Relaxed crystal structures

Sr11CaCo6Si12O42 (P1), relaxed in r2SCAN+U:
{"group": "P1", "cell": {"a": 9.539, "b": 9.525, "c": 12.483, "alpha": 108.77, "beta": 71.39, "gamma": 107.21}, "sites": [["Ca", "1a", 0.6676, 0.1725, -0.0007], ["Sr", "1a", 0.9463, 0.5536, 0.8868], ["Sr", "1a", 0.6637, 0.5041, 0.6695], ["Sr", "1a", 0.3906, 0.1112, 0.7765], ["Sr", "1a", 0.3304, 0.5007, 0.3362], ["Sr", "1a", 0.6138, 0.8864, 0.2205], ["Sr", "1a", 0.334, 0.8397, 0.0041], ["Sr", "1a", 0.0583, 0.4394, 0.1069], ["Sr", "1a", 0.9965, 0.833, 0.6681], ["Sr", "1a", 0.2797, 0.2189, 0.5544], ["Sr", "1a", 1, 0.1679, 0.3346], ["Sr", "1a", 0.7241, 0.7759, 0.4422], ["Co", "1a", 0.0012, -0.0016, -0.0003], ["Co", "1a", 0.502, 0.5007, -0.0009], ["Co", "1a", 0.6677, 0.3305, 0.3299], ["Co", "1a", 0.1668, 0.8316, 0.3329], ["Co", "1a", 0.3337, 0.6689, 0.6682], ["Co", "1a", 0.8336, 0.1669, 0.6667], ["Si", "1a", 0.7114, 0.5024, 0.1447], ["Si", "1a", 0.0274, 0.4719, 0.6099], ["Si", "1a", 0.3206, 0.4538, 0.816], ["Si", "1a", 0.6032, 0.9027, 0.7626], ["Si", "1a", 0.3805, 0.8437, 0.4823], ["Si", "1a", 0.6958, 0.811, 0.9452], ["Si", "1a", 0.9884, 0.7825, 0.1482], ["Si", "1a", 0.2743, 0.2325, 0.0926], ["Si", "1a", 0.0429, 0.1733, 0.8154], ["Si", "1a", 0.3629, 0.1389, 0.2768], ["Si", "1a", 0.6578, 0.1207, 0.4816], ["Si", "1a", 0.9348, 0.5629, 0.4251], ["O", "1a", 0.6185, 0.9009, 0.8916], ["O", "1a", 0.2161, 0.2796, 0.7818], ["O", "1a", 0.9326, 0.2704, 0.9188], ["O", "1a", 0.7979, 0.7054, 0.8419], ["O", "1a", 0.5557, 0.2257, 0.5852], ["O", "1a", 0.3809, 0.1317, 0.9893], ["O", "1a", 0.4208, 0.8517, 0.7754], ["O", "1a", 0.7393, 0.3559, 0.1695], ["O", "1a", 0.1121, 0.6186, 0.6951], ["O", "1a", 0.3868, 0.498, 0.6907], ["O", "1a", 0.4637, 0.4225, 0.8428], ["O", "1a", 0.8832, 0.3888, 0.6969], ["O", "1a", 0.6679, 0.4353, 0.0187], ["O", "1a", 0.6489, 0.0845, 0.7725], ["O", "1a", 0.2809, 0.2213, 0.2212], ["O", "1a", 0.886, 0.6069, 0.1118], ["O", "1a", 0.6069, 0.6052, 0.2482], ["O", "1a", 0.4673, 0.0358, 0.1737], ["O", "1a", 0.2188, 0.5589, 0.9195], ["O", "1a", 0.0377, 0.4597, 0.3204], ["O", "1a", 0.0928, 0.1827, 0.1017], ["O", "1a", 0.4126, 0.7017, 0.5103], ["O", "1a", 0.7802, 0.953, 0.0332], ["O", "1a", 0.0548, 0.8288, 0.0238], ["O", "1a", 0.1313, 0.7521, 0.1758], ["O", "1a", 0.5494, 0.7231, 0.0279], ["O", "1a", 0.3345, 0.776, 0.3575], ["O", "1a", 0.3188, 0.4151, 0.1054], ["O", "1a", 0.9439, 0.5511, 0.5529], ["O", "1a", 0.5546, 0.9462, 0.4455], ["O", "1a", 0.276, 0.9462, 0.586], ["O", "1a", 0.1311, 0.3672, 0.5078], ["O", "1a", 0.8864, 0.8875, 0.2521], ["O", "1a", 0.7043, 0.7975, 0.658], ["O", "1a", 0.7532, 0.5164, 0.4354], ["O", "1a", 0.0774, 0.0318, 0.842], ["O", "1a", 0.446, 0.2835, 0.3643], ["O", "1a", 0.7248, 0.1651, 0.3564], ["O", "1a", 0.8001, 0.0887, 0.509], ["O", "1a", 0.2175, 0.0534, 0.3618], ["O", "1a", 0.0007, 0.1078, 0.6892], ["O", "1a", 0.9828, 0.7456, 0.4384]]}

Sr12MgCo5Si12O42 (P1), relaxed in r2SCAN+U:
{"group": "P1", "cell": {"a": 9.549, "b": 9.549, "c": 12.478, "alpha": 108.51, "beta": 71.49, "gamma": 107.01}, "sites": [["Sr", "1a", 0.6636, 0.168, 0.0022], ["Sr", "1a", 0.9475, 0.5518, 0.8871], ["Sr", "1a", 0.6661, 0.5031, 0.6691], ["Sr", "1a", 0.3922, 0.1091, 0.7747], ["Sr", "1a", 0.3311, 0.501, 0.3354], ["Sr", "1a", 0.6144, 0.8861, 0.2205], ["Sr", "1a", 0.3329, 0.836, 0.0022], ["Sr", "1a", 0.0584, 0.4424, 0.1083], ["Sr", "1a", 0.9977, 0.8344, 0.669], ["Sr", "1a", 0.2812, 0.2194, 0.554], ["Sr", "1a", 0.9996, 0.1697, 0.336], ["Sr", "1a", 0.7251, 0.7756, 0.4415], ["Mg", "1a", 0.0008, -0.0003, 0], ["Co", "1a", 0.5006, 0.5, 0.0002], ["Co", "1a", 0.6674, 0.3332, 0.3333], ["Co", "1a", 0.1674, 0.833, 0.3331], ["Co", "1a", 0.3342, 0.6663, 0.6667], ["Co", "1a", 0.8345, 0.1662, 0.6667], ["Si", "1a", 0.7145, 0.5101, 0.1483], ["Si", "1a", 0.0286, 0.4719, 0.6105], ["Si", "1a", 0.3238, 0.4527, 0.8151], ["Si", "1a", 0.6032, 0.8974, 0.7597], ["Si", "1a", 0.3808, 0.8431, 0.4817], ["Si", "1a", 0.696, 0.8059, 0.9443], ["Si", "1a", 0.9911, 0.7869, 0.1477], ["Si", "1a", 0.2688, 0.2304, 0.0926], ["Si", "1a", 0.0474, 0.1756, 0.8154], ["Si", "1a", 0.3618, 0.1387, 0.277], ["Si", "1a", 0.6574, 0.1198, 0.4817], ["Si", "1a", 0.9364, 0.5641, 0.4261], ["O", "1a", 0.614, 0.8874, 0.8876], ["O", "1a", 0.2214, 0.2785, 0.7797], ["O", "1a", 0.9425, 0.2779, 0.9183], ["O", "1a", 0.7992, 0.7015, 0.8417], ["O", "1a", 0.5556, 0.2246, 0.585], ["O", "1a", 0.3724, 0.128, 0.9884], ["O", "1a", 0.4214, 0.85, 0.7714], ["O", "1a", 0.7458, 0.3676, 0.1759], ["O", "1a", 0.1129, 0.6165, 0.6964], ["O", "1a", 0.3898, 0.4975, 0.69], ["O", "1a", 0.4666, 0.422, 0.8427], ["O", "1a", 0.884, 0.3875, 0.6962], ["O", "1a", 0.669, 0.4437, 0.0234], ["O", "1a", 0.6503, 0.079, 0.771], ["O", "1a", 0.2795, 0.22, 0.2205], ["O", "1a", 0.8884, 0.6128, 0.1123], ["O", "1a", 0.6096, 0.6118, 0.2517], ["O", "1a", 0.4659, 0.035, 0.1748], ["O", "1a", 0.222, 0.5576, 0.9183], ["O", "1a", 0.0391, 0.4612, 0.3218], ["O", "1a", 0.0878, 0.1816, 0.1027], ["O", "1a", 0.4121, 0.7006, 0.5093], ["O", "1a", 0.7821, 0.9496, 0.029], ["O", "1a", 0.0562, 0.8337, 0.0237], ["O", "1a", 0.1334, 0.7555, 0.1756], ["O", "1a", 0.5511, 0.7213, 0.0298], ["O", "1a", 0.3356, 0.7769, 0.3568], ["O", "1a", 0.3164, 0.4122, 0.1042], ["O", "1a", 0.9469, 0.5537, 0.554], ["O", "1a", 0.5548, 0.9458, 0.446], ["O", "1a", 0.2761, 0.9449, 0.5852], ["O", "1a", 0.1324, 0.3681, 0.5082], ["O", "1a", 0.8891, 0.8914, 0.2515], ["O", "1a", 0.7058, 0.7945, 0.6552], ["O", "1a", 0.7547, 0.517, 0.4378], ["O", "1a", 0.0772, 0.0339, 0.8446], ["O", "1a", 0.4461, 0.2835, 0.3627], ["O", "1a", 0.7237, 0.1649, 0.3567], ["O", "1a", 0.7999, 0.0885, 0.5093], ["O", "1a", 0.2175, 0.0544, 0.363], ["O", "1a", 0.0024, 0.1098, 0.6903], ["O", "1a", 0.9837, 0.7458, 0.4376]]}
